Relaxed structures: Ni(111) on Zr-ended SrZrO3(010) (orthorhombic perovskite structure)

The metal film is strained to fit the substrate, and the learned potential PET-MAD placed it. DFT then relaxed the substrate's upper half and the film's two nearest planes, with the rest of the film rigid.

The substrate's slab alone (36 O, 12 Sr and 12 Zr atoms), relaxed in r2SCAN+rVV10:
60
Lattice="5.7761 5.8243 0 -11.5522 5.8243 0 0 0 25.5321" pbc="T T F"
O -2.477 2.742 5.5
O -6.187 5.655 5.5
O -0.411 5.655 5.5
O 5.365 5.655 5.5
O -8.253 8.567 5.5
O -2.477 8.567 5.5
Sr -5.876 3.165 5.641
Sr -0.099 3.165 5.641
Sr -8.565 6.077 5.641
Sr -2.788 6.077 5.641
Sr 2.988 6.077 5.641
Sr -5.876 8.989 5.641
O 1.195 1.719 7.201
O -4.083 4.632 7.201
O 1.693 4.632 7.201
O -4.581 7.544 7.201
O 1.195 7.544 7.201
O -4.083 10.456 7.201
Zr 0.007 0.031 7.485
Zr -2.894 2.943 7.485
Zr 2.882 2.943 7.485
Zr -5.77 5.855 7.485
Zr 0.007 5.855 7.485
Zr -2.894 8.767 7.485
O -1.654 1.245 7.846
O -7.01 4.157 7.846
O -1.234 4.157 7.846
O -7.43 7.069 7.846
O -1.654 7.069 7.846
O -7.01 9.982 7.846
O -3.306 2.969 9.582
O 2.47 2.969 9.582
O -11.136 5.88 9.583
O -5.36 5.88 9.583
O 0.416 5.88 9.583
O -3.305 8.793 9.582
Sr -0.068 2.79 9.712
Sr -8.6 5.703 9.711
Sr -2.823 5.703 9.711
Sr 2.953 5.703 9.711
Sr -5.844 8.614 9.712
Sr -0.068 8.614 9.712
O -1.521 1.385 11.313
O -7.148 4.296 11.315
O -1.372 4.296 11.315
O -7.297 7.209 11.313
O -1.521 7.209 11.313
O -7.148 10.12 11.315
Zr -2.953 2.889 11.532
Zr 2.824 2.889 11.532
Zr -11.484 5.801 11.533
Zr -5.708 5.801 11.533
Zr 0.068 5.801 11.533
Zr -2.952 8.713 11.532
O 1.32 1.576 11.842
O -4.208 4.485 11.84
O 1.568 4.485 11.839
O -4.456 7.4 11.842
O 1.32 7.4 11.841
O -4.208 10.309 11.839

The strained film alone (80 Ni atoms), relaxed in r2SCAN+rVV10:
80
Lattice="5.7761 5.8243 0 -11.5522 5.8243 0 0 0 25.5321" pbc="T T F"
Ni -0.359 0.949 14.072
Ni -2.092 2.697 14.072
Ni 0.218 3.279 14.072
Ni -6.135 3.862 14.072
Ni 2.529 3.862 14.072
Ni -3.825 4.444 14.072
Ni -1.515 5.026 14.072
Ni -7.868 5.609 14.072
Ni 0.796 5.609 14.072
Ni -5.558 6.191 14.072
Ni 3.106 6.191 14.072
Ni -3.247 6.774 14.072
Ni -9.601 7.356 14.072
Ni -0.937 7.356 14.072
Ni -7.291 7.939 14.072
Ni 1.374 7.939 14.072
Ni -4.98 8.521 14.072
Ni -2.67 9.103 14.072
Ni -6.713 10.268 14.072
Ni -4.403 10.851 14.072
Ni -1.685 1.362 16.073
Ni 0.625 1.945 16.073
Ni -3.418 3.11 16.073
Ni -1.108 3.692 16.073
Ni -7.462 4.274 16.073
Ni 1.203 4.275 16.073
Ni -5.151 4.857 16.073
Ni 3.513 4.857 16.073
Ni -2.841 5.439 16.073
Ni -9.194 6.022 16.073
Ni -0.53 6.022 16.073
Ni -6.884 6.604 16.073
Ni 1.78 6.604 16.073
Ni -4.573 7.187 16.073
Ni -2.263 7.769 16.073
Ni -8.617 8.352 16.073
Ni 0.047 8.351 16.073
Ni -6.306 8.934 16.073
Ni -3.996 9.516 16.073
Ni -5.729 11.264 16.073
Ni -3.013 1.778 18.086
Ni -0.703 2.361 18.086
Ni 1.608 2.943 18.086
Ni -4.746 3.525 18.086
Ni -2.435 4.108 18.086
Ni -8.789 4.69 18.086
Ni -0.125 4.69 18.086
Ni -6.479 5.273 18.086
Ni 2.185 5.273 18.086
Ni -4.168 5.855 18.086
Ni 4.496 5.855 18.086
Ni -10.522 6.438 18.086
Ni -1.858 6.438 18.086
Ni -8.212 7.02 18.086
Ni 0.453 7.02 18.086
Ni -5.901 7.603 18.086
Ni -3.591 8.185 18.086
Ni -1.28 8.767 18.086
Ni -7.634 9.35 18.086
Ni -5.324 9.932 18.086
Ni -0.318 1.002 20.088
Ni -2.05 2.749 20.088
Ni 0.26 3.331 20.088
Ni -6.094 3.914 20.088
Ni 2.57 3.914 20.088
Ni -3.783 4.496 20.088
Ni -1.473 5.079 20.088
Ni -7.827 5.661 20.088
Ni 0.838 5.661 20.088
Ni -5.516 6.244 20.088
Ni 3.148 6.244 20.088
Ni -3.206 6.826 20.088
Ni -9.559 7.408 20.088
Ni -0.895 7.409 20.088
Ni -7.249 7.991 20.088
Ni 1.415 7.991 20.088
Ni -4.938 8.573 20.088
Ni -2.628 9.156 20.088
Ni -6.671 10.321 20.088
Ni -4.361 10.903 20.088
